Relaxed structures from a DFT study of AlMe3 adsorbed on bare CoSi2(111), ending in a Si-Co-Si trilayer

They can include metastable forms and reference structures, such as a clean host or a free molecule. Learned potentials proposed many of the starting structures, and made any amorphous part.

A slab (AlC3Co27H9Si54), relaxed in r2SCAN+rVV10 with the first 27 atoms held:
94
Lattice="11.2586 0 0 -5.6293 9.7502 0 0 0 29" pbc="T T F"
Si 0 0 5
Si 3.753 0 5
Si 7.506 0 5
Si -1.876 3.25 5
Si 1.876 3.25 5
Si 5.629 3.25 5
Si -3.753 6.5 5
Si 0 6.5 5
Si 3.753 6.5 5
Co 0 2.167 5.766
Co 3.753 2.167 5.766
Co 7.506 2.167 5.766
Co -1.876 5.417 5.766
Co 1.876 5.417 5.766
Co 5.629 5.417 5.766
Co -3.753 8.667 5.766
Co 0 8.667 5.766
Co 3.753 8.667 5.766
Si 1.876 1.083 6.532
Si 5.629 1.083 6.532
Si 9.382 1.083 6.532
Si 0 4.333 6.532
Si 3.753 4.333 6.532
Si 7.506 4.333 6.532
Si -1.876 7.583 6.532
Si 1.876 7.583 6.532
Si 5.629 7.583 6.532
Si 0.003 2.174 8.039
Si 3.76 2.175 8.046
Si 7.506 2.174 8.046
Si -1.889 5.413 8.037
Si 1.897 5.415 8.038
Si 5.633 5.428 8.033
Si -3.755 8.661 8.038
Si 0.004 8.664 8.047
Si 3.763 8.662 8.039
Co 1.876 1.085 8.845
Co 9.39 1.085 8.846
Co 0.005 4.345 8.816
Co -1.878 7.572 8.831
Co 1.889 7.573 8.832
Co 5.634 1.089 8.879
Co 3.774 4.333 8.853
Co 7.494 4.333 8.853
Co 5.635 7.591 8.852
Si 0.005 0.002 9.635
Si -1.873 3.257 9.564
Si 1.883 3.257 9.563
Si 0.006 6.503 9.606
Si 3.765 6.499 9.632
Si 7.505 6.498 9.631
Si -1.883 9.742 9.558
Si 1.891 9.742 9.563
Si 5.635 3.248 9.657
Si 1.888 1.096 11.147
Si 9.39 1.094 11.148
Si 0.009 4.359 11.093
Si -1.872 7.564 11.111
Si 1.891 7.565 11.113
Si 5.639 7.604 11.132
Si 5.64 1.119 11.212
Si 3.789 4.332 11.153
Si 7.488 4.331 11.153
Co -1.865 3.282 11.826
Co 1.882 3.282 11.826
Co -1.867 9.737 11.82
Co 1.883 9.738 11.826
Co -3.74 6.501 11.93
Co 0.008 6.498 11.912
Co 3.757 6.501 11.932
Co 0.009 0.021 11.95
Co 5.638 3.247 12.029
Si 0.007 2.207 12.485
Si -1.861 5.427 12.535
Si 1.872 5.427 12.535
Si -3.746 8.659 12.528
Si 0.006 8.651 12.477
Si 3.76 8.66 12.531
Si 5.638 5.503 12.573
Si 3.704 2.143 12.653
Si 7.569 2.146 12.658
Al 5.628 3.575 14.231
C 3.308 1.874 14.519
C 7.971 1.883 14.523
H 2.373 1.306 14.561
H 8.909 1.321 14.564
H 4.076 1.285 15.031
H 7.207 1.294 15.039
H 3.138 2.809 15.061
H 8.139 2.822 15.059
C 5.627 3.738 16.161
H 4.746 4.295 16.489
H 6.508 4.296 16.489
H 5.627 2.772 16.668

A slab (AlC3Co27H9Si54), relaxed in r2SCAN+rVV10 with the first 27 atoms held:
94
Lattice="11.2586 0 0 -5.6293 9.7502 0 0 0 29" pbc="T T F"
Si 0 0 5
Si 3.753 0 5
Si 7.506 0 5
Si -1.876 3.25 5
Si 1.876 3.25 5
Si 5.629 3.25 5
Si -3.753 6.5 5
Si 0 6.5 5
Si 3.753 6.5 5
Co 0 2.167 5.766
Co 3.753 2.167 5.766
Co 7.506 2.167 5.766
Co -1.876 5.417 5.766
Co 1.876 5.417 5.766
Co 5.629 5.417 5.766
Co -3.753 8.667 5.766
Co 0 8.667 5.766
Co 3.753 8.667 5.766
Si 1.876 1.083 6.532
Si 5.629 1.083 6.532
Si 9.382 1.083 6.532
Si 0 4.333 6.532
Si 3.753 4.333 6.532
Si 7.506 4.333 6.532
Si -1.876 7.583 6.532
Si 1.876 7.583 6.532
Si 5.629 7.583 6.532
Si 0.005 2.163 8.039
Si 3.757 2.164 8.042
Si 7.512 2.164 8.043
Si -1.871 5.412 8.042
Si 1.881 5.412 8.043
Si 5.635 5.413 8.04
Si -3.749 8.664 8.043
Si 0.005 8.664 8.041
Si 3.759 8.664 8.042
Co 1.88 1.081 8.842
Co 5.635 1.081 8.846
Co 9.39 1.081 8.841
Co 0.005 4.327 8.841
Co 3.759 4.33 8.844
Co 7.511 4.331 8.843
Co -1.872 7.58 8.846
Co 1.882 7.58 8.846
Co 5.634 7.58 8.844
Si -1.872 3.247 9.634
Si 1.882 3.247 9.634
Si 5.635 3.247 9.632
Si -3.748 6.497 9.632
Si 0.005 6.493 9.626
Si 3.758 6.496 9.632
Si -5.624 9.746 9.634
Si -1.875 9.749 9.627
Si 1.884 9.749 9.626
Si 1.884 1.08 11.134
Si 5.64 1.074 11.145
Si 9.398 1.078 11.134
Si 0.009 4.322 11.134
Si 3.763 4.326 11.138
Si 7.517 4.327 11.138
Si -1.864 7.579 11.145
Si 1.885 7.578 11.145
Si 5.64 7.578 11.138
Co -1.866 3.242 11.932
Co 1.883 3.244 11.932
Co 5.639 3.243 11.927
Co -3.743 6.495 11.927
Co 0.009 6.486 11.915
Co 3.761 6.495 11.927
Co -5.619 9.747 11.932
Co -1.874 9.749 11.916
Co 1.893 9.748 11.915
Si 0.006 2.163 12.595
Si 3.756 2.167 12.581
Si 7.515 2.168 12.577
Si -1.872 5.408 12.581
Si 1.885 5.407 12.576
Si 5.636 5.413 12.582
Si -3.753 8.663 12.577
Si 0.007 8.662 12.586
Si 3.765 8.664 12.581
H 5.764 1.492 15.146
H 2.167 7.269 15.138
H -2.288 7.49 15.147
H 7.364 0.849 15.547
H 0.813 6.204 15.542
Al 0.004 8.668 15.511
H -2.535 9.197 15.547
C 6.295 0.756 15.758
C 1.266 7.176 15.752
C -1.918 8.319 15.758
H 6.141 1.053 16.803
H 1.603 7.162 16.796
H -2.097 8.037 16.803

A slab (AlC3Co27H9Si54), relaxed in r2SCAN+rVV10 with the first 27 atoms held:
94
Lattice="11.2586 0 0 -5.6293 9.7502 0 0 0 29" pbc="T T F"
Si 0 0 5
Si 3.753 0 5
Si 7.506 0 5
Si -1.876 3.25 5
Si 1.876 3.25 5
Si 5.629 3.25 5
Si -3.753 6.5 5
Si 0 6.5 5
Si 3.753 6.5 5
Co 0 2.167 5.766
Co 3.753 2.167 5.766
Co 7.506 2.167 5.766
Co -1.876 5.417 5.766
Co 1.876 5.417 5.766
Co 5.629 5.417 5.766
Co -3.753 8.667 5.766
Co 0 8.667 5.766
Co 3.753 8.667 5.766
Si 1.876 1.083 6.532
Si 5.629 1.083 6.532
Si 9.382 1.083 6.532
Si 0 4.333 6.532
Si 3.753 4.333 6.532
Si 7.506 4.333 6.532
Si -1.876 7.583 6.532
Si 1.876 7.583 6.532
Si 5.629 7.583 6.532
Si -0.004 2.157 8.046
Si 3.757 2.164 8.047
Si 7.517 2.15 8.038
Si -1.881 5.411 8.039
Si 1.88 5.421 8.039
Si 5.625 5.43 8.037
Si -3.759 8.662 8.046
Si 0.009 8.661 8.039
Si 3.744 8.658 8.033
Co 5.645 1.077 8.832
Co -0.002 4.332 8.845
Co 3.761 4.34 8.831
Co 7.498 4.324 8.816
Co -1.874 7.575 8.846
Co 1.874 1.077 8.879
Co 9.392 1.065 8.853
Co 1.872 7.575 8.852
Co 5.624 7.594 8.853
Si 5.63 3.244 9.606
Si 9.379 3.241 9.563
Si 1.879 3.259 9.559
Si 0 6.494 9.636
Si 3.753 6.502 9.631
Si 7.501 6.494 9.565
Si -1.863 9.741 9.563
Si 1.883 9.74 9.632
Si -5.625 9.746 9.657
Si 5.652 1.08 11.113
Si -0.005 4.317 11.147
Si 3.772 4.34 11.111
Si 7.487 4.313 11.094
Si -1.883 7.572 11.149
Si 1.862 7.565 11.132
Si 1.851 1.057 11.212
Si 9.401 1.053 11.153
Si 5.622 7.601 11.153
Co 3.767 0.001 11.826
Co 1.892 3.248 11.82
Co 9.357 3.23 11.826
Co 7.483 6.476 11.828
Co 5.634 3.245 11.912
Co 3.757 6.489 11.93
Co 1.877 9.747 11.933
Co -0.014 6.482 11.951
Co -5.623 9.746 12.028
Si 3.769 2.17 12.478
Si 7.494 2.166 12.535
Si -1.909 5.391 12.485
Si 1.886 5.415 12.528
Si 5.628 5.398 12.535
Si 0.009 8.664 12.531
Si 3.681 8.616 12.572
Si -0.004 2.221 12.653
Si -3.704 8.624 12.657
Al 5.346 9.586 14.23
C 0.031 2.701 14.518
C -3.276 8.415 14.524
H 0.051 3.794 14.559
H -2.32 7.886 14.568
H 0.927 2.334 15.028
H -3.148 9.375 15.034
H -0.862 2.378 15.063
H -4.005 7.803 15.064
C 5.199 9.505 16.159
H 9.901 0.233 16.484
H 5.163 8.464 16.489
H 0.402 0.245 16.668

A slab (AlC3Co27H9Si54), relaxed in r2SCAN+rVV10 with the first 27 atoms held:
94
Lattice="11.2586 0 0 -5.6293 9.7502 0 0 0 29" pbc="T T F"
Si 0 0 5
Si 3.753 0 5
Si 7.506 0 5
Si -1.876 3.25 5
Si 1.876 3.25 5
Si 5.629 3.25 5
Si -3.753 6.5 5
Si 0 6.5 5
Si 3.753 6.5 5
Co 0 2.167 5.766
Co 3.753 2.167 5.766
Co 7.506 2.167 5.766
Co -1.876 5.417 5.766
Co 1.876 5.417 5.766
Co 5.629 5.417 5.766
Co -3.753 8.667 5.766
Co 0 8.667 5.766
Co 3.753 8.667 5.766
Si 1.876 1.083 6.532
Si 5.629 1.083 6.532
Si 9.382 1.083 6.532
Si 0 4.333 6.532
Si 3.753 4.333 6.532
Si 7.506 4.333 6.532
Si -1.876 7.583 6.532
Si 1.876 7.583 6.532
Si 5.629 7.583 6.532
Si 0.003 2.182 8.037
Si 3.753 2.165 8.04
Si 7.513 2.166 8.04
Si -1.873 5.406 8.038
Si 1.88 5.406 8.038
Si 5.633 5.405 8.037
Si -3.746 8.655 8.047
Si 0.003 8.652 8.043
Si 3.754 8.655 8.047
Co 1.871 1.085 8.83
Co 5.634 1.075 8.843
Co 9.395 1.086 8.831
Co 0.004 4.343 8.839
Co 3.759 4.325 8.841
Co 7.508 4.325 8.842
Co 5.635 7.568 8.844
Co -1.864 7.569 8.866
Co 1.873 7.569 8.865
Si 5.634 3.243 9.63
Si -1.867 3.252 9.633
Si 1.876 3.252 9.63
Si 3.757 6.487 9.629
Si 7.512 6.487 9.634
Si -1.878 9.749 9.565
Si 1.885 9.749 9.569
Si 5.633 9.74 9.612
Si 0.005 6.494 9.68
Si 1.861 1.086 11.116
Si 5.638 1.057 11.15
Si 9.412 1.086 11.118
Si 0.007 4.331 11.122
Si 3.77 4.306 11.128
Si 7.506 4.307 11.128
Si 5.639 7.557 11.136
Si -1.849 7.554 11.178
Si 1.867 7.555 11.177
Co -1.894 9.739 11.826
Co 1.905 9.739 11.832
Co -1.856 3.242 11.933
Co 1.869 3.241 11.931
Co 5.636 3.217 11.932
Co 3.757 6.47 11.924
Co 7.517 6.47 11.932
Co -5.622 9.742 11.907
Co 0.008 6.479 12.054
Si 3.735 2.163 12.537
Si 7.533 2.162 12.541
Si -3.765 8.651 12.528
Si 3.773 8.65 12.525
Si 0.004 2.152 12.593
Si -1.881 5.381 12.564
Si 1.893 5.38 12.56
Si 5.633 5.395 12.591
Si 0.003 8.694 12.665
H 5.6 0.552 14.534
Al 0.038 6.424 14.508
C -0.015 9.208 14.519
H -0.912 8.865 15.043
H 0.882 8.889 15.055
H -2.469 6.763 15.228
H 2.539 6.902 15.168
C -1.577 6.274 15.629
C 1.682 6.378 15.599
H -1.84 5.222 15.785
H 2.002 5.345 15.774
H -1.362 6.701 16.615
H 1.464 6.816 16.579

A slab (AlC3Co27H9Si54), relaxed in r2SCAN+rVV10 with the first 27 atoms held:
94
Lattice="11.2586 0 0 -5.6293 9.7502 0 0 0 29" pbc="T T F"
Si 0 0 5
Si 3.753 0 5
Si 7.506 0 5
Si -1.876 3.25 5
Si 1.876 3.25 5
Si 5.629 3.25 5
Si -3.753 6.5 5
Si 0 6.5 5
Si 3.753 6.5 5
Co 0 2.167 5.766
Co 3.753 2.167 5.766
Co 7.506 2.167 5.766
Co -1.876 5.417 5.766
Co 1.876 5.417 5.766
Co 5.629 5.417 5.766
Co -3.753 8.667 5.766
Co 0 8.667 5.766
Co 3.753 8.667 5.766
Si 1.876 1.083 6.532
Si 5.629 1.083 6.532
Si 9.382 1.083 6.532
Si 0 4.333 6.532
Si 3.753 4.333 6.532
Si 7.506 4.333 6.532
Si -1.876 7.583 6.532
Si 1.876 7.583 6.532
Si 5.629 7.583 6.532
Si 0.019 2.156 8.037
Si 3.751 2.168 8.038
Si 7.502 2.165 8.047
Si -1.877 5.42 8.047
Si 1.879 5.411 8.041
Si 5.627 5.417 8.037
Si -3.755 8.668 8.038
Si -0.006 8.67 8.042
Si 3.759 8.667 8.04
Co 1.892 1.075 8.839
Co 9.396 1.085 8.831
Co 0.006 4.32 8.832
Co 3.754 4.335 8.841
Co 7.5 4.335 8.843
Co 1.876 7.583 8.845
Co 5.628 7.581 8.841
Co 5.62 1.079 8.864
Co -1.877 7.593 8.863
Si 7.514 0.002 9.567
Si 1.884 3.241 9.633
Si -1.877 3.251 9.613
Si 5.624 3.25 9.632
Si 0.002 6.492 9.573
Si 3.754 6.498 9.629
Si 7.502 6.503 9.627
Si -5.617 9.748 9.63
Si -1.873 9.748 9.677
Si 1.889 1.077 11.122
Si 9.412 1.094 11.118
Si 0.007 4.306 11.119
Si 3.75 4.344 11.129
Si 7.499 4.335 11.134
Si 5.617 7.58 11.127
Si 5.61 1.07 11.176
Si -1.877 7.603 11.174
Si 1.87 7.587 11.152
Co 7.522 0.019 11.828
Co -0.008 6.481 11.837
Co 0.013 0.009 11.931
Co -1.87 3.247 11.909
Co 1.876 3.235 11.933
Co 5.615 3.251 11.929
Co 3.738 6.508 11.931
Co 7.494 6.508 11.921
Co 3.746 0 12.052
Si 7.51 2.184 12.529
Si -1.889 5.406 12.527
Si 1.871 5.395 12.542
Si 3.771 8.682 12.535
Si -0.002 2.169 12.595
Si 3.737 2.185 12.562
Si 5.621 5.42 12.588
Si -3.781 8.667 12.557
Si 0.034 8.651 12.668
H 1.459 7.908 14.54
C 0.5 8.432 14.524
Al -1.966 9.738 14.506
H 0.643 9.388 15.036
H -0.218 7.813 15.069
H -2.746 7.311 15.152
H 5.15 2.029 15.251
C 4.288 1.478 15.635
C -2.792 8.31 15.589
H 3.486 2.211 15.777
H -3.851 8.524 15.77
H 4.543 1.086 16.626
H -2.299 8.286 16.567

A slab (AlC3Co27H9Si54), relaxed in r2SCAN+rVV10 with the first 27 atoms held:
94
Lattice="11.2586 0 0 -5.6293 9.7502 0 0 0 29" pbc="T T F"
Si 0 0 5
Si 3.753 0 5
Si 7.506 0 5
Si -1.876 3.25 5
Si 1.876 3.25 5
Si 5.629 3.25 5
Si -3.753 6.5 5
Si 0 6.5 5
Si 3.753 6.5 5
Co 0 2.167 5.766
Co 3.753 2.167 5.766
Co 7.506 2.167 5.766
Co -1.876 5.417 5.766
Co 1.876 5.417 5.766
Co 5.629 5.417 5.766
Co -3.753 8.667 5.766
Co 0 8.667 5.766
Co 3.753 8.667 5.766
Si 1.876 1.083 6.532
Si 5.629 1.083 6.532
Si 9.382 1.083 6.532
Si 0 4.333 6.532
Si 3.753 4.333 6.532
Si 7.506 4.333 6.532
Si -1.876 7.583 6.532
Si 1.876 7.583 6.532
Si 5.629 7.583 6.532
Si 3.758 2.164 8.035
Si 7.507 2.169 8.034
Si -1.878 5.415 8.028
Si 1.878 5.414 8.029
Si 5.633 5.41 8.037
Si 0.001 8.672 8.029
Si 0.001 2.194 8.053
Si 3.731 8.65 8.053
Si -3.722 8.651 8.05
Co 1.882 1.081 8.823
Co 5.635 1.083 8.828
Co 9.381 1.081 8.826
Co 3.751 4.329 8.834
Co 7.51 4.333 8.833
Co 5.639 7.578 8.825
Co 0 4.37 8.889
Co -1.838 7.561 8.887
Co 1.843 7.564 8.893
Si 3.758 0 9.614
Si 7.508 0.003 9.623
Si 1.879 3.243 9.615
Si 5.634 3.249 9.62
Si 9.382 3.245 9.619
Si -3.747 6.496 9.628
Si 3.763 6.497 9.594
Si -5.626 9.749 9.597
Si 0.002 6.497 9.693
Si 1.887 1.081 11.114
Si 5.639 1.119 11.102
Si 9.382 1.077 11.117
Si 3.784 4.312 11.121
Si 7.492 4.317 11.113
Si 5.646 7.572 11.12
Si 0 4.387 11.196
Si -1.832 7.558 11.193
Si 1.833 7.557 11.204
Co 3.763 0.001 11.899
Co -1.864 3.242 11.908
Co 1.878 3.249 11.899
Co 5.637 3.251 11.925
Co -3.734 6.499 11.921
Co 3.754 6.501 11.867
Co -5.624 9.744 11.885
Co 1.88 9.743 11.917
Si 0.007 2.135 12.535
Si 1.943 5.381 12.531
Co -0.036 6.52 12.505
Si 3.775 8.673 12.544
Si 0.004 8.782 12.54
Si 3.755 2.164 12.582
Si 7.515 2.164 12.587
Si -1.97 5.342 12.583
Si 5.633 5.424 12.576
Si -3.762 8.681 12.552
H -1.602 7.589 14.32
C -0.614 7.15 14.468
Al 0.856 5.543 14.822
H 0.002 7.9 14.975
H -0.903 3.632 15.139
H -0.879 6.389 15.24
H 2.54 7.438 15.326
C 0.004 3.982 15.634
H 0.706 3.143 15.659
C 2.247 6.504 15.813
H 3.149 5.893 15.905
H -0.25 4.213 16.675
H 1.906 6.739 16.827

A slab (AlC3Co27H9Si54), relaxed in r2SCAN+rVV10 with the first 27 atoms held:
94
Lattice="11.2586 0 0 -5.6293 9.7502 0 0 0 29" pbc="T T F"
Si 0 0 5
Si 3.753 0 5
Si 7.506 0 5
Si -1.876 3.25 5
Si 1.876 3.25 5
Si 5.629 3.25 5
Si -3.753 6.5 5
Si 0 6.5 5
Si 3.753 6.5 5
Co 0 2.167 5.766
Co 3.753 2.167 5.766
Co 7.506 2.167 5.766
Co -1.876 5.417 5.766
Co 1.876 5.417 5.766
Co 5.629 5.417 5.766
Co -3.753 8.667 5.766
Co 0 8.667 5.766
Co 3.753 8.667 5.766
Si 1.876 1.083 6.532
Si 5.629 1.083 6.532
Si 9.382 1.083 6.532
Si 0 4.333 6.532
Si 3.753 4.333 6.532
Si 7.506 4.333 6.532
Si -1.876 7.583 6.532
Si 1.876 7.583 6.532
Si 5.629 7.583 6.532
Si -0.012 2.155 8.037
Si 3.766 2.167 8.047
Si 7.516 2.169 8.038
Si -1.872 5.41 8.04
Si 1.887 5.421 8.047
Si 5.641 5.418 8.037
Si -3.752 8.667 8.04
Si 0.014 8.671 8.043
Si 3.763 8.668 8.038
Co 1.872 1.086 8.83
Co 9.375 1.074 8.84
Co 0.004 4.32 8.831
Co 3.768 4.336 8.844
Co 7.514 4.335 8.842
Co -1.868 7.584 8.843
Co 5.639 7.582 8.841
Co 5.648 1.079 8.865
Co 1.886 7.593 8.866
Si 3.753 0.001 9.567
Si 11.256 -0.001 9.631
Si 9.384 3.24 9.632
Si 1.887 3.251 9.612
Si 5.643 3.251 9.633
Si -3.745 6.499 9.63
Si 0.005 6.492 9.567
Si 3.765 6.503 9.631
Si 1.883 9.749 9.68
Si 1.867 1.093 11.117
Si 9.387 1.077 11.122
Si 0.013 4.303 11.118
Si 3.779 4.339 11.136
Si 7.528 4.346 11.128
Si -1.851 7.589 11.15
Si 5.66 7.581 11.129
Si 5.667 1.074 11.178
Si 1.895 7.606 11.178
Co 3.754 0.019 11.829
Co 0.023 6.478 11.828
Co 0.003 0.01 11.932
Co -1.86 3.235 11.932
Co 1.887 3.247 11.907
Co 5.66 3.256 11.93
Co -3.721 6.51 11.932
Co 3.779 6.512 11.927
Co 7.526 0.005 12.055
Si 3.76 2.184 12.528
Si -1.86 5.394 12.538
Si 1.9 5.406 12.525
Si -3.759 8.684 12.54
Si 0.014 2.169 12.593
Si 7.534 2.189 12.563
Si 5.649 5.424 12.591
Si 3.791 8.672 12.562
Si -0.022 8.647 12.664
Al 7.571 0.03 14.509
H -1.415 7.838 14.531
C -0.464 8.379 14.519
H 0.269 7.759 15.041
H -0.619 9.318 15.057
H 5.96 1.988 15.201
H 2.843 7.405 15.195
C 6.84 1.491 15.615
C 2.837 8.414 15.614
H 7.593 2.271 15.774
H 3.884 8.686 15.789
H 6.581 1.089 16.6
H 2.348 8.38 16.594

A slab (AlC3Co27H9Si54), relaxed in r2SCAN+rVV10 with the first 27 atoms held:
94
Lattice="11.2586 0 0 -5.6293 9.7502 0 0 0 29" pbc="T T F"
Si 0 0 5
Si 3.753 0 5
Si 7.506 0 5
Si -1.876 3.25 5
Si 1.876 3.25 5
Si 5.629 3.25 5
Si -3.753 6.5 5
Si 0 6.5 5
Si 3.753 6.5 5
Co 0 2.167 5.766
Co 3.753 2.167 5.766
Co 7.506 2.167 5.766
Co -1.876 5.417 5.766
Co 1.876 5.417 5.766
Co 5.629 5.417 5.766
Co -3.753 8.667 5.766
Co 0 8.667 5.766
Co 3.753 8.667 5.766
Si 1.876 1.083 6.532
Si 5.629 1.083 6.532
Si 9.382 1.083 6.532
Si 0 4.333 6.532
Si 3.753 4.333 6.532
Si 7.506 4.333 6.532
Si -1.876 7.583 6.532
Si 1.876 7.583 6.532
Si 5.629 7.583 6.532
Si 0.009 2.161 8.034
Si 3.752 2.164 8.021
Si 7.507 2.164 8.043
Si -1.874 5.416 8.043
Si 1.876 5.401 8.039
Si 5.636 5.412 8.042
Si -3.751 8.668 8.021
Si -0.01 8.672 8.043
Si 3.766 8.675 8.039
Co 1.893 1.073 8.796
Co 7.513 4.329 8.833
Co 5.617 1.087 8.852
Co 9.393 1.082 8.873
Co 0.006 4.324 8.873
Co 3.752 4.318 8.859
Co -1.887 7.592 8.852
Co 1.881 7.58 8.863
Co 5.642 7.592 8.859
Si 3.762 6.495 9.507
Si 0.012 0.003 9.631
Si 7.502 0.007 9.559
Si 1.88 3.237 9.631
Si 5.642 3.254 9.636
Si -0.008 6.5 9.559
Si 7.509 6.487 9.636
Si -1.865 9.743 9.645
Si 9.377 3.252 9.653
Si 1.921 1.057 10.985
Si 5.597 1.09 11.138
Si 7.512 4.33 11.111
Si -1.899 7.608 11.138
Si 9.431 1.069 11.184
Si 0.037 4.298 11.184
Si 3.722 4.279 11.163
Si 1.885 7.578 11.201
Si 5.661 7.637 11.163
Co 3.781 6.484 11.739
Co 7.495 0.013 11.821
Co -0.016 6.502 11.821
Co 5.649 3.26 11.946
Co 7.506 6.478 11.946
Co 3.695 0.033 12.018
Co 0.125 0.069 11.954
Co 1.879 3.107 11.954
Co 9.362 3.261 11.967
Si 7.5 2.17 12.534
Si -1.883 5.419 12.534
Si 5.633 5.414 12.503
Si -0.018 8.677 12.479
Si -0.091 2.219 12.63
Si 3.848 2.213 12.624
Si 1.889 5.386 12.558
Si -3.745 8.56 12.624
Si 3.786 8.671 12.558
Al 1.882 1.08 13.782
C 1.874 5.385 14.45
C 3.78 8.683 14.45
H 1.02 4.798 14.795
H 2.794 4.931 14.825
H 1.783 6.398 14.843
H 4.629 8.106 14.824
H 2.854 8.262 14.843
H 3.871 9.715 14.797
C 1.869 1.088 15.738
H 1.053 0.473 16.126
H 2.807 0.694 16.134
H 1.738 2.102 16.124

The free adsorbate (AlC3H9), relaxed in r2SCAN+rVV10:
13
AlC3H9
Al 0 0 0.004
C -0.477 -1.89 0.134
H -0.489 -2.211 1.182
H 0.261 -2.529 -0.362
H -1.457 -2.127 -0.284
C -1.336 1.305 -0.567
H -2.267 1.202 -0.001
H -1.609 1.143 -1.616
H -1.006 2.342 -0.477
C 1.812 0.585 0.437
H 1.808 1.382 1.187
H 2.458 -0.214 0.809
H 2.302 1.013 -0.444

A slab (AlC3Co27H9Si54), relaxed in rev-vdW-DF2 with the first 27 atoms held:
94
Lattice="11.3464 0 0 -5.6732 9.8263 0 0 0 29.2262" pbc="T T F"
Si 0 0 5.039
Si 3.782 0 5.039
Si 7.564 0 5.039
Si -1.891 3.275 5.039
Si 1.891 3.275 5.039
Si 5.673 3.275 5.039
Si -3.782 6.551 5.039
Si 0 6.551 5.039
Si 3.782 6.551 5.039
Co 0 2.184 5.811
Co 3.782 2.184 5.811
Co 7.565 2.184 5.811
Co -1.891 5.459 5.811
Co 1.891 5.459 5.811
Co 5.673 5.459 5.811
Co -3.782 8.735 5.811
Co 0 8.735 5.811
Co 3.782 8.735 5.811
Si 1.891 1.091 6.583
Si 5.673 1.091 6.583
Si 9.455 1.091 6.583
Si 0 4.367 6.583
Si 3.782 4.367 6.583
Si 7.564 4.367 6.583
Si -1.891 7.642 6.583
Si 1.891 7.642 6.583
Si 5.673 7.642 6.583
Si 0 2.211 8.115
Si 3.786 2.18 8.097
Si 7.566 2.185 8.095
Si -1.895 5.457 8.09
Si 1.893 5.457 8.093
Si 5.677 5.454 8.098
Si -3.753 8.717 8.111
Si 0 8.74 8.091
Si 3.76 8.718 8.115
Co 1.895 1.087 8.892
Co 5.678 1.092 8.9
Co 9.456 1.089 8.896
Co 3.781 4.364 8.905
Co 7.569 4.366 8.904
Co 5.683 7.639 8.895
Co -0.002 4.403 8.967
Co -1.856 7.622 8.961
Co 1.859 7.625 8.969
Si 3.786 0 9.701
Si 7.569 0.004 9.709
Si 1.895 3.266 9.69
Si 5.678 3.275 9.703
Si 9.454 3.268 9.707
Si -3.778 6.547 9.713
Si 3.794 6.549 9.68
Si -5.67 9.823 9.687
Si 0 6.55 9.762
Si 1.901 1.088 11.203
Si 5.683 1.128 11.192
Si 9.455 1.086 11.207
Si 3.815 4.346 11.211
Si 7.548 4.348 11.202
Si 5.687 7.63 11.209
Si -0.003 4.44 11.302
Si -1.839 7.611 11.291
Si 1.831 7.609 11.305
Co 3.791 0 12.001
Co -1.879 3.267 12.012
Co 1.89 3.277 11.985
Co 5.68 3.275 12.029
Co -3.766 6.548 12.021
Co 3.778 6.55 11.969
Co -5.668 9.819 11.993
Co 1.898 9.819 12.019
Co -0.05 6.582 12.648
Si 0.008 2.152 12.663
Si 3.778 2.182 12.707
Si 7.574 2.179 12.719
Si -1.993 5.378 12.717
Si 1.949 5.425 12.659
Si 5.672 5.469 12.707
Si -3.795 8.747 12.681
Si 3.806 8.738 12.677
Si 0.006 8.863 12.677
H -1.708 7.594 14.41
C -0.707 7.186 14.611
Al 0.908 5.698 14.973
H -0.139 7.977 15.131
H -0.705 3.651 15.236
H -0.961 6.411 15.38
H 2.455 7.732 15.431
H 0.928 3.284 15.828
C 0.156 4.069 15.778
C 2.225 6.787 15.949
H 3.173 6.237 16.059
H -0.164 4.274 16.814
H 1.864 7.029 16.962

A slab (AlC3Co27H9Si54), relaxed in vdW-DF2 with the first 27 atoms held:
94
Lattice="11.6053 0 0 -5.8027 10.0505 0 0 0 29.8932" pbc="T T F"
Si 0 0 5.154
Si 3.869 0 5.154
Si 7.737 0 5.154
Si -1.934 3.35 5.154
Si 1.934 3.35 5.154
Si 5.802 3.35 5.154
Si -3.869 6.7 5.154
Si 0 6.7 5.154
Si 3.869 6.7 5.154
Co 0 2.234 5.944
Co 3.869 2.234 5.944
Co 7.737 2.234 5.944
Co -1.934 5.584 5.944
Co 1.934 5.584 5.944
Co 5.802 5.584 5.944
Co -3.869 8.934 5.944
Co 0 8.934 5.944
Co 3.869 8.934 5.944
Si 1.934 1.116 6.733
Si 5.802 1.116 6.733
Si 9.671 1.116 6.733
Si 0 4.466 6.733
Si 3.869 4.466 6.733
Si 7.737 4.466 6.733
Si -1.934 7.817 6.733
Si 1.934 7.817 6.733
Si 5.802 7.817 6.733
Si 3.872 2.226 8.279
Si 7.741 2.232 8.276
Si 0.004 2.259 8.297
Si -1.941 5.58 8.271
Si 1.942 5.579 8.275
Si 5.81 5.582 8.279
Si -3.836 8.913 8.291
Si 0 8.942 8.272
Si 3.85 8.915 8.296
Co 1.938 1.104 9.097
Co 5.807 1.116 9.108
Co 9.678 1.111 9.098
Co 3.873 4.463 9.111
Co 7.74 4.465 9.111
Co 5.816 7.816 9.1
Co -0.002 4.496 9.183
Co -1.901 7.797 9.177
Co 1.908 7.803 9.183
Si 3.87 0.004 9.932
Si 7.748 0.013 9.929
Si 1.946 3.33 9.897
Si 5.808 3.348 9.936
Si 9.665 3.333 9.93
Si 0.002 6.699 9.921
Si 3.891 6.699 9.899
Si 7.735 6.696 9.94
Si -5.799 10.046 9.923
Si 1.952 1.116 11.472
Si 9.674 1.112 11.471
Si 5.816 1.151 11.457
Si 3.913 4.439 11.479
Si 7.72 4.441 11.464
Si 5.813 7.795 11.477
Si -0.002 4.572 11.59
Si -1.867 7.777 11.577
Si 1.849 7.767 11.589
Co 1.931 3.368 12.232
Co 3.847 6.691 12.235
Co -1.913 3.346 12.281
Co 5.815 3.344 12.304
Co -3.846 6.691 12.292
Co -5.793 10.04 12.277
Co -1.92 10.042 12.282
Co 1.946 10.035 12.282
Si 0.01 2.196 12.968
Si 3.852 2.234 13.012
Si 7.759 2.221 13.028
Si -2.043 5.491 13.028
Si 1.96 5.563 12.983
Si 5.795 5.598 13.016
Si -3.886 8.945 12.987
Si 3.899 8.941 12.979
Si 0.017 9.08 13
Co -0.074 6.75 13.097
H -1.73 7.628 14.882
C -0.751 7.264 15.18
Al 1.074 5.967 15.399
H -0.293 3.755 15.711
H -0.245 8.091 15.683
H 2.498 8.115 15.806
H -0.991 6.488 15.926
H 1.375 3.55 16.245
C 0.534 4.251 16.227
C 2.347 7.164 16.326
H 3.327 6.686 16.423
H 0.227 4.413 17.267
H 1.996 7.389 17.34
